Relaxed point defects in HfZr3N4 (R-3m)

Each is one defect in a periodic cell, named by the atoms that it adds and removes. Nearby atoms may have rearranged, and its site needn't be the most stable one. Unless it was free, the lattice is the bulk crystal's, which may come from another functional.

Re in place of one Hf atom (Hf8N36ReZr27), relaxed in r2SCAN:
72
Lattice="9.6915 0 0 -4.8458 -8.3931 0 12.9221 7.4606 -10.5683" pbc="T T T"
Hf 19.363 1.837 -10.566
Hf 17.766 4.662 -10.558
Hf 16.118 7.457 -10.566
N 11.303 0.93 -9.313
N 14.543 0.925 -9.312
N 17.769 0.967 -9.291
N 12.918 3.739 -9.312
N 16.144 3.726 -9.317
N 19.398 3.725 -9.319
N 14.568 6.512 -9.291
N 17.77 6.544 -9.319
N 20.968 6.51 -9.294
Zr 6.483 -0.011 -7.961
Zr 9.669 -0.013 -7.954
Zr 12.924 5.619 -7.961
Zr 12.924 -0.003 -7.93
Zr 11.305 2.801 -7.93
Zr 14.537 2.797 -7.946
Zr 17.767 2.838 -7.901
Zr 16.187 5.574 -7.901
Zr 19.344 5.573 -7.905
N 3.222 -3.735 -6.582
N 4.864 -0.923 -6.621
N 8.071 -0.936 -6.614
N 11.292 -0.926 -6.617
N 9.69 1.849 -6.617
N 16.156 1.85 -6.622
N 12.919 1.863 -6.611
N 11.324 4.673 -6.621
N 14.526 4.673 -6.622
Zr 8.078 -4.668 -5.275
Zr 6.461 -1.865 -5.301
Zr 9.686 -1.855 -5.284
Zr 12.926 -1.87 -5.293
Zr 4.842 0.937 -5.275
Zr 8.082 0.922 -5.284
Zr 11.306 0.932 -5.267
Zr 6.461 3.73 -5.284
Zr 9.689 3.735 -5.293
N 4.849 -2.796 -3.958
N 8.078 -2.782 -3.951
N 6.476 -0.006 -3.951
N 9.697 0.003 -3.954
N 14.546 2.803 -3.987
N 3.242 -5.606 -3.947
N 1.612 -2.782 -3.947
N 3.213 -0.01 -3.947
N 11.289 2.787 -3.947
Zr -1.576 -6.505 -2.663
Zr 1.581 -6.507 -2.668
Zr 0.001 -3.771 -2.668
Zr 3.231 -3.73 -2.622
Zr 6.463 -3.733 -2.638
Zr 1.594 -0.922 -2.607
Zr 4.844 -0.929 -2.638
Zr 8.098 -0.92 -2.614
Zr 9.69 1.841 -2.607
N -3.2 -7.443 -1.274
N 3.2 -7.445 -1.277
N 1.623 -4.658 -1.251
N 4.85 -4.672 -1.256
N -0.002 -1.899 -1.277
N 3.225 -1.857 -1.256
N 6.465 -1.863 -1.255
N -0.002 -7.476 -1.249
N -1.63 -4.657 -1.249
Hf 1.65 -8.39 -0.002
Hf 0.001 -5.595 -0.011
Hf 3.248 -5.625 0
Hf -1.595 -2.77 -0.002
Hf 1.598 -2.768 0
Re 0 0 0

Re in place of one Zr atom (Hf9N36ReZr26), relaxed in r2SCAN:
72
Lattice="9.6915 0 0 -4.8458 -8.3931 0 12.9221 7.4606 -10.5683" pbc="T T T"
Hf 16.151 1.887 -10.545
Hf 14.556 4.651 -10.545
Hf 17.746 4.65 -10.55
N 11.306 0.932 -9.311
N 14.534 0.918 -9.315
N 17.773 0.92 -9.321
N 12.908 3.735 -9.315
N 16.152 3.73 -9.316
N 19.399 3.736 -9.319
N 14.529 6.539 -9.321
N 17.78 6.539 -9.319
N 20.995 6.526 -9.326
Zr 8.072 -2.786 -7.932
Zr 6.469 -0.009 -7.932
Zr 9.687 -0.003 -7.917
Zr 12.92 -0.002 -7.915
Zr 11.305 2.797 -7.915
Zr 14.55 2.805 -7.93
Zr 17.756 2.796 -7.93
Zr 16.145 5.586 -7.93
Zr 19.391 5.6 -7.939
N 3.235 -3.728 -6.598
N 6.464 -3.726 -6.596
N 9.684 -3.729 -6.586
N 4.851 -0.932 -6.596
N 8.079 -0.931 -6.605
N 11.3 -0.934 -6.598
N 6.458 1.858 -6.586
N 9.686 1.86 -6.598
N 12.929 1.869 -6.625
Zr 1.619 -4.661 -5.258
Zr 4.843 -4.665 -5.275
Zr 3.228 -1.866 -5.275
Zr 6.469 -1.86 -5.279
Zr 9.683 -1.856 -5.277
Zr 8.08 0.921 -5.277
Zr 11.335 0.949 -5.295
Zr 14.505 0.949 -5.306
Zr 12.92 3.694 -5.306
N 4.855 -2.792 -3.958
N 8.077 -2.762 -3.951
N 11.297 -2.79 -3.961
N 6.493 -0.017 -3.951
N 8.078 2.786 -3.961
N 0.013 -5.588 -3.947
N 6.447 -5.586 -3.947
N 3.232 -0.017 -3.947
N 9.652 -0.023 -3.935
Zr 11.278 -0.934 -2.65
Zr 9.676 1.841 -2.65
Zr 3.232 -3.73 -2.631
Zr 6.484 -3.703 -2.648
Zr 9.672 -3.696 -2.65
Zr 4.881 -0.926 -2.648
Zr 6.481 1.831 -2.65
Zr 3.232 1.866 -2.644
Re 8.063 -0.94 -2.546
N -3.238 -7.465 -1.27
N 0.009 -7.468 -1.269
N 3.235 -7.436 -1.262
N -1.617 -4.651 -1.269
N 1.607 -4.668 -1.276
N 4.857 -4.668 -1.274
N 0.024 -1.874 -1.262
N 3.232 -1.853 -1.274
N 6.431 -1.883 -1.256
Hf 0.004 -5.593 -0.02
Hf 6.457 -5.591 -0.008
Hf 8.079 -2.774 -0.039
Hf 3.232 -0.006 -0.008
Hf 6.483 -0.009 -0.039
Hf 9.675 -0.01 -0.029

Re in place of one N atom (Hf9N35ReZr27), relaxed in r2SCAN:
72
Lattice="9.6915 0 0 -4.8458 -8.3931 0 12.9221 7.4606 -10.5683" pbc="T T T"
Hf 8.08 -0.931 -10.525
Hf 17.766 4.661 -10.549
N 11.355 0.961 -9.365
N 14.498 0.954 -9.364
N 17.771 0.978 -9.36
N 12.921 3.685 -9.364
N 14.578 6.508 -9.36
N 20.964 6.508 -9.368
N 16.164 3.737 -9.294
N 19.379 3.737 -9.304
N 17.772 6.521 -9.304
Zr 9.818 0.073 -8.016
Zr 16.03 0.069 -8.015
Zr 14.542 2.8 -7.955
Zr 12.921 5.455 -8.015
Zr 4.87 -2.784 -7.927
Zr 11.292 -2.783 -7.922
Zr 12.923 0.005 -7.946
Zr 8.081 2.778 -7.922
Zr 11.312 2.796 -7.946
Re 8.081 -0.93 -6.634
N 11.383 -0.928 -6.599
N 14.467 -0.933 -6.604
N 9.734 1.929 -6.599
N 12.924 1.866 -6.604
N 16.119 1.933 -6.602
N 11.272 4.602 -6.604
N 14.579 4.599 -6.602
N 8.078 4.664 -6.605
Zr 1.615 -4.663 -5.258
Zr 4.85 -4.658 -5.268
Zr 8.077 -4.641 -5.288
Zr 3.237 -1.864 -5.268
Zr 4.865 0.922 -5.288
Zr 11.292 0.924 -5.275
Zr 6.37 -1.918 -5.185
Zr 9.792 -1.914 -5.182
Zr 8.084 1.044 -5.182
N 6.473 -5.595 -3.961
N 3.237 0.01 -3.961
N 14.534 2.796 -3.972
N 3.237 -5.546 -3.904
N 1.661 -2.817 -3.904
N 4.806 -2.821 -3.906
N 8.079 -2.839 -3.894
N 6.426 0.024 -3.894
N 9.734 0.024 -3.889
Zr 8.085 -0.928 -2.671
Zr 12.931 1.87 -2.652
Zr 1.607 -6.517 -2.627
Zr 4.859 -6.515 -2.616
Zr 0.005 -3.743 -2.627
Zr 3.236 -3.727 -2.598
Zr 6.455 -3.743 -2.627
Zr 1.633 -0.928 -2.616
Zr 4.832 -0.931 -2.627
N -3.235 -7.463 -1.263
N 0.001 -7.468 -1.286
N 3.24 -7.471 -1.261
N -1.621 -4.658 -1.286
N 1.623 -4.658 -1.271
N -0.004 -1.852 -1.261
N 6.465 -1.863 -1.267
N 4.854 -4.654 -1.25
N 3.243 -1.863 -1.25
Hf 0.002 -5.594 -0.045
Hf 3.235 -5.581 -0.01
Hf 6.468 -5.585 -0.014
Hf 1.629 -2.801 -0.01
Hf 8.071 -2.803 -0.022
Hf 3.244 0.001 -0.014
Hf 6.454 -0.002 -0.022

Ag in place of one Hf atom (AgHf8N36Zr27), relaxed in r2SCAN:
72
Lattice="9.6915 0 0 -4.8458 -8.3931 0 12.9221 7.4606 -10.5683" pbc="T T T"
Hf 11.275 -0.933 -10.562
Hf 9.675 1.838 -10.562
Hf 17.767 4.662 -10.543
N 11.315 0.937 -9.31
N 14.539 0.929 -9.308
N 12.92 3.734 -9.308
N 16.149 3.728 -9.311
N 19.401 3.729 -9.312
N 17.776 6.544 -9.312
N 17.77 1.069 -9.219
N 14.657 6.462 -9.219
N 20.886 6.463 -9.222
Zr 8.081 -2.779 -7.951
Zr 6.48 -0.005 -7.951
Zr 4.802 -2.823 -7.882
Zr 11.358 -2.822 -7.879
Zr 9.687 -0.003 -7.939
Zr 12.921 -0.005 -7.927
Zr 11.302 2.799 -7.927
Zr 14.547 2.803 -7.945
Zr 8.081 2.854 -7.879
N 6.476 -3.717 -6.623
N 9.684 -3.717 -6.619
N 4.865 -0.926 -6.623
N 8.074 -0.934 -6.607
N 11.3 -0.928 -6.606
N 6.469 1.852 -6.619
N 9.693 1.857 -6.606
N 12.924 1.866 -6.62
N 3.232 -3.73 -6.537
Zr 1.618 -4.661 -5.283
Zr 4.853 -4.657 -5.279
Zr 3.239 -1.862 -5.279
Zr 6.463 -1.864 -5.293
Zr 9.691 -1.856 -5.283
Zr 8.084 0.927 -5.283
Zr 11.312 0.935 -5.272
Zr 14.536 0.933 -5.287
Zr 12.922 3.729 -5.287
N 8.082 -2.786 -3.959
N 6.474 -0.001 -3.959
N 9.701 0.005 -3.96
N 14.543 2.801 -4.027
N 3.245 -5.604 -3.947
N 6.453 -5.605 -3.943
N 1.615 -2.781 -3.947
N 4.851 -2.795 -3.946
N 3.218 -0.003 -3.943
Zr 9.694 -3.782 -2.688
Zr 6.418 1.893 -2.688
Zr 12.973 1.895 -2.685
Zr 4.847 -6.544 -2.615
Zr 3.228 -3.732 -2.621
Zr 6.472 -3.728 -2.638
Zr 1.602 -0.924 -2.615
Zr 4.853 -0.924 -2.638
Zr 8.089 -0.925 -2.629
N -0.001 -7.472 -1.254
N -3.11 -7.391 -1.344
N 3.117 -7.391 -1.346
N -1.625 -4.658 -1.254
N 1.625 -4.657 -1.255
N 4.855 -4.662 -1.258
N 0.004 -1.998 -1.346
N 3.236 -1.857 -1.258
N 6.46 -1.866 -1.256
Ag -4.842 -8.391 0.001
Hf 1.654 -8.389 -0.004
Hf 0.007 -5.592 -0.021
Hf 3.25 -5.62 0.001
Hf -1.592 -2.766 -0.004
Hf 1.604 -2.769 0.001

Ag in place of one Zr atom (AgHf9N36Zr26), relaxed in r2SCAN:
72
Lattice="9.6915 0 0 -4.8458 -8.3931 0 12.9221 7.4606 -10.5683" pbc="T T T"
Hf 16.159 1.901 -10.522
Hf 17.74 4.647 -10.524
Hf 14.572 4.65 -10.521
N 11.31 0.934 -9.314
N 14.539 0.926 -9.31
N 17.776 0.927 -9.307
N 12.917 3.735 -9.31
N 16.156 3.732 -9.261
N 19.396 3.737 -9.312
N 14.537 6.537 -9.307
N 17.78 6.535 -9.312
N 20.999 6.528 -9.314
Zr 4.852 -2.794 -7.93
Zr 8.077 -2.786 -7.928
Zr 11.307 -2.796 -7.918
Zr 6.471 -0.006 -7.928
Zr 9.691 0 -7.919
Zr 12.923 -0.003 -7.93
Zr 8.078 2.798 -7.918
Zr 11.305 2.8 -7.93
Zr 14.547 2.803 -7.927
N 12.925 1.867 -6.667
N 3.237 -3.726 -6.592
N 6.465 -3.723 -6.599
N 9.691 -3.722 -6.589
N 4.854 -0.933 -6.599
N 8.082 -0.93 -6.596
N 11.303 -0.931 -6.592
N 6.468 1.86 -6.589
N 9.691 1.861 -6.592
Zr 1.621 -4.66 -5.258
Zr 4.849 -4.662 -5.272
Zr 3.233 -1.863 -5.272
Zr 6.468 -1.861 -5.273
Zr 9.687 -1.856 -5.265
Zr 8.082 0.924 -5.265
Zr 11.35 0.957 -5.324
Zr 14.498 0.955 -5.33
Zr 12.922 3.685 -5.33
N 0.011 -5.589 -3.952
N 3.236 -5.6 -3.953
N 6.456 -5.591 -3.953
N 8.081 -2.9 -4.029
N 1.614 -2.79 -3.953
N 4.852 -2.794 -3.955
N 3.232 -0.007 -3.953
N 6.375 0.055 -4.029
N 9.785 0.054 -4.022
Ag 8.077 -0.932 -2.679
Zr 3.235 -3.728 -2.623
Zr 6.48 -3.711 -2.642
Zr 9.678 -3.709 -2.644
Zr 4.872 -0.925 -2.642
Zr 11.29 -0.928 -2.643
Zr 6.473 1.843 -2.644
Zr 9.687 1.848 -2.643
Zr 12.928 1.868 -2.648
N -3.231 -7.461 -1.265
N 0.008 -7.463 -1.266
N -1.613 -4.655 -1.266
N 1.616 -4.662 -1.265
N 4.854 -4.663 -1.264
N 3.234 -1.858 -1.264
N 3.235 -7.364 -1.196
N 0.086 -1.91 -1.196
N 6.385 -1.909 -1.199
Hf 0.008 -5.591 -0.019
Hf 6.46 -5.591 -0.005
Hf 8.079 -2.781 -0.022
Hf 3.234 -0.004 -0.005
Hf 6.477 -0.006 -0.022
Hf 9.687 -0.003 -0.01

Ag in place of one N atom (AgHf9N35Zr27), relaxed in r2SCAN:
72
Lattice="9.6915 0 0 -4.8458 -8.3931 0 12.9221 7.4606 -10.5683" pbc="T T T"
Hf 8.08 -0.93 -10.529
Hf 17.771 4.665 -10.547
N 11.364 0.965 -9.371
N 14.488 0.964 -9.378
N 12.925 3.672 -9.378
N 17.771 0.959 -9.329
N 16.166 3.738 -9.299
N 19.375 3.734 -9.304
N 14.562 6.518 -9.329
N 17.768 6.519 -9.304
N 20.982 6.518 -9.34
Zr 9.868 0.102 -8.057
Zr 15.977 0.095 -8.054
Zr 12.917 5.395 -8.054
Zr 4.874 -2.781 -7.921
Zr 11.29 -2.783 -7.918
Zr 12.928 0.006 -7.937
Zr 8.08 2.775 -7.918
Zr 11.315 2.8 -7.937
Zr 14.536 2.797 -7.938
Ag 8.083 -0.929 -6.628
N 11.345 -0.93 -6.602
N 14.507 -0.933 -6.596
N 9.713 1.897 -6.602
N 12.921 1.864 -6.597
N 16.144 1.895 -6.603
N 11.292 4.636 -6.596
N 14.559 4.64 -6.603
N 17.771 4.665 -6.617
Zr 1.617 -4.662 -5.276
Zr 4.849 -4.661 -5.279
Zr 8.082 -4.641 -5.291
Zr 3.234 -1.864 -5.279
Zr 4.867 0.926 -5.291
Zr 11.29 0.923 -5.282
Zr 6.313 -1.951 -5.143
Zr 9.85 -1.948 -5.137
Zr 8.083 1.111 -5.137
N 6.475 -5.595 -3.963
N 3.238 0.011 -3.963
N 14.527 2.792 -3.964
N 3.237 -5.526 -3.891
N 1.679 -2.827 -3.891
N 4.793 -2.828 -3.899
N 8.074 -2.813 -3.929
N 6.447 0.006 -3.929
N 9.71 0.011 -3.924
Zr 8.088 -0.926 -2.667
Zr 12.923 1.866 -2.655
Zr 1.609 -6.524 -2.633
Zr 4.861 -6.528 -2.616
Zr 0 -3.738 -2.633
Zr 3.238 -3.726 -2.613
Zr 6.462 -3.739 -2.626
Zr 1.623 -0.919 -2.616
Zr 4.839 -0.927 -2.625
N -3.229 -7.46 -1.259
N -0.002 -7.465 -1.284
N 3.238 -7.471 -1.26
N -1.62 -4.662 -1.284
N 1.623 -4.659 -1.271
N 4.854 -4.65 -1.252
N -0.005 -1.854 -1.26
N 3.246 -1.865 -1.252
N 6.463 -1.864 -1.268
Hf 0.002 -5.594 -0.033
Hf 3.241 -5.587 -0.011
Hf 6.463 -5.587 -0.015
Hf 1.628 -2.793 -0.01
Hf 8.069 -2.793 -0.02
Hf 3.239 -0.003 -0.015
Hf 6.461 -0.008 -0.02
